Relaxed structures: C2/c SrAl4O7(100) on P312 SrGeTeO6(11-20)

1 cell of SrAl4O7(100) on 1 of SrGeTeO6(11-20), with [001] along [0001]; the film is strained by −2.5% and −2.6% in the plane and +2.1% along its normal. The learned potential PET-MAD placed the film on the substrate, for up to three pairs of terminations. DFT then relaxed up to 6 Å on each side of the interface, with the rest of the substrate held and the rest of the film rigid, and the same atoms of each slab alone.

The interface (24 Al, 8 Ge, 90 O, 14 Sr and 8 Te atoms), relaxed in r2SCAN+rVV10:
144
Lattice="5.3973 0 0 0 8.7767 0 0 0 53.76" pbc="T T F"
O 3.788 6.067 7.364
O 3.788 2.665 7.451
O 4.374 8.753 8.204
Sr 5.305 4.234 8.426
O 1.926 0.047 8.503
Ge 3.187 1.461 8.467
Te 3.145 7.31 8.514
O 1.681 2.544 9.349
O 1.727 6.219 9.339
O 3.883 1.658 10.168
O 3.917 7.04 10.224
O 3.716 4.399 10.339
Sr 0.233 0.004 10.685
Te 2.647 2.912 10.978
Ge 2.661 5.836 10.998
O 1.507 4.414 11.474
O 1.619 7.112 11.908
O 1.593 1.637 11.972
O 3.685 2.79 12.607
O 3.696 5.949 12.583
O 3.773 0.013 12.92
Ge 2.699 1.463 13.525
Sr 0 4.388 13.525
Te 2.699 7.314 13.525
O 1.624 0.013 14.129
O 1.624 2.712 14.478
O 1.624 6.052 14.5
O 3.773 1.664 15.083
O 3.773 7.1 15.105
O 3.773 4.401 15.453
Sr 0 0 16.058
Te 2.699 2.926 16.058
Ge 2.699 5.851 16.058
O 1.624 4.401 16.663
O 1.624 1.664 17.034
O 1.624 7.1 17.011
O 3.773 2.712 17.639
O 3.773 6.052 17.616
O 3.773 0.013 17.987
Ge 2.699 1.463 18.592
Sr 0 4.388 18.592
Te 2.699 7.314 18.592
O 1.624 0.013 19.197
O 1.624 2.712 19.545
O 1.624 6.052 19.567
O 3.773 1.664 20.15
O 3.773 7.1 20.172
O 3.773 4.401 20.521
Sr 0 0 21.125
Te 2.699 2.926 21.125
Ge 2.699 5.851 21.125
O 1.624 4.401 21.73
O 1.692 7.17 22.005
O 1.606 1.679 22.126
O 3.748 2.708 22.734
O 3.814 6.059 22.68
O 3.796 0.047 23.076
Te 2.72 7.335 23.622
Ge 2.677 1.458 23.69
Sr 5.364 4.273 23.68
O 1.604 0.001 24.258
O 1.571 5.963 24.347
O 1.636 2.629 24.714
O 3.789 1.652 25.249
O 3.59 7.114 25.338
O 3.721 4.551 25.761
Ge 2.26 5.893 26.022
Te 2.777 2.926 26.282
Sr 0.147 0.126 26.409
O 1.474 4.329 26.625
O 1.247 6.891 26.966
O 1.749 1.966 27.568
O 4.216 2.685 27.605
Sr 4.971 5.103 28.06
O 5.323 0.32 28.956
Al 4.616 1.852 29.133
O 3.568 6.949 29.141
Al 1.997 2.813 29.191
O 2.679 4.388 29.252
O 0.701 6.356 29.658
Al 4.984 7.642 29.848
O 0.383 2.955 29.935
Al 2.348 5.993 29.884
O 3.124 1.774 30.061
O 2.28 6.263 31.672
O 4.892 7.627 31.654
Al 3.113 1.698 31.842
Al 0.395 3.311 31.755
O 5.28 4.853 32.307
O 2.575 0.195 32.449
O 4.669 2.165 32.439
O 1.959 2.886 32.378
Al 0.626 6.413 32.402
Al 3.32 7.427 32.491
Sr 0.839 0.869 34.011
Sr 3.538 4.123 34.011
O 3.536 6.672 34.011
O 0.838 7.096 34.011
Al 1.185 6.36 35.545
Al 3.883 7.407 35.545
O 4.493 0.22 35.627
O 2.346 2.109 35.561
O 5.044 2.883 35.562
O 1.797 4.771 35.629
Al 3.907 1.726 36.211
Al 1.208 3.265 36.211
O 5.015 6.343 36.422
O 2.315 7.426 36.422
O 3.818 1.954 37.981
O 1.119 3.036 37.981
Al 4.926 6.113 38.193
Al 2.226 7.655 38.191
O 1.638 0.384 38.774
O 4.338 4.609 38.775
O 1.089 6.498 38.843
O 3.789 7.273 38.839
Al 2.251 1.972 38.858
Al 4.949 3.019 38.857
O 5.293 2.284 40.392
O 2.595 2.707 40.393
Sr 2.595 5.257 40.393
Sr 5.295 8.511 40.392
O 3.377 0.321 41.649
Al 2.833 1.908 41.901
Al 0.192 2.948 41.979
O 4.099 6.458 42.02
O 1.339 7.178 41.959
O 0.809 4.541 42.181
Al 2.918 7.668 42.442
Al 0.241 6.071 42.736
O 4.012 2.841 42.804
O 1.315 1.856 42.861
O 2.945 7.777 44.171
Al 3.88 3.271 44.517
O 0.232 6.476 44.626
Al 1.165 1.788 44.7
O 3.412 4.928 44.694
O 0.064 3.072 45.135
Al 3.84 6.545 45.086
Al 1.526 7.662 45.265
O 0.657 0.31 45.383
O 2.631 2.445 45.361
Sr 1.555 4.529 46.175
O 2.59 6.771 46.385

The strained slab of C2/c SrAl4O7(100) alone (24 Al, 42 O and 6 Sr atoms), relaxed in r2SCAN+rVV10:
72
Lattice="5.3973 0 0 0 8.7767 0 0 0 32" pbc="T T F"
O 3.574 2.631 6.82
Sr 4.578 4.876 7.027
O 0.097 0.301 7.809
O 3.516 6.944 7.841
Al 4.634 1.731 7.936
Al 2.325 2.852 8.124
O 0.688 6.321 8.052
O 2.738 4.469 8.514
Al 4.984 7.602 8.498
O 0.532 2.915 8.581
Al 2.263 6.124 8.685
O 3.217 1.618 9.033
O 4.831 7.536 10.335
O 2.13 6.556 10.394
Al 0.514 3.328 10.468
Al 3.236 1.724 10.763
O 5.34 4.857 11.018
O 4.813 2.219 11.241
O 2.055 2.937 11.174
Al 0.557 6.45 11.226
Al 3.313 7.481 11.302
O 2.767 0.292 11.544
Sr 0.857 0.883 12.809
Sr 3.557 4.137 12.809
O 3.555 6.686 12.809
O 0.857 7.11 12.809
Al 1.203 6.375 14.343
Al 3.901 7.421 14.344
O 4.511 0.234 14.425
O 2.365 2.124 14.359
O 5.062 2.898 14.361
O 1.815 4.785 14.428
Al 3.926 1.74 15.009
Al 1.226 3.28 15.009
O 5.034 6.357 15.22
O 2.334 7.44 15.22
O 3.836 1.968 16.779
O 1.137 3.051 16.78
Al 4.944 6.128 16.991
Al 2.245 7.67 16.99
O 1.657 0.398 17.572
O 4.357 4.623 17.574
O 1.108 6.512 17.641
O 3.807 7.287 17.637
Al 2.269 1.987 17.657
Al 4.967 3.033 17.655
O 5.311 2.298 19.191
O 2.613 2.722 19.191
Sr 2.614 5.271 19.191
Sr 5.314 8.525 19.191
O 3.396 0.336 20.447
Al 2.851 1.922 20.699
Al 0.211 2.962 20.777
O 4.117 6.472 20.818
O 1.358 7.192 20.758
O 0.827 4.555 20.979
Al 2.936 7.682 21.24
Al 0.259 6.085 21.534
O 4.03 2.856 21.602
O 1.334 1.871 21.659
O 2.963 7.791 22.97
Al 3.898 3.285 23.316
O 0.251 6.491 23.424
Al 1.183 1.802 23.498
O 3.43 4.942 23.493
O 0.083 3.087 23.934
Al 3.858 6.56 23.884
Al 1.545 7.676 24.063
O 0.675 0.324 24.181
O 2.649 2.459 24.159
Sr 1.574 4.544 24.973
O 2.608 6.785 25.184
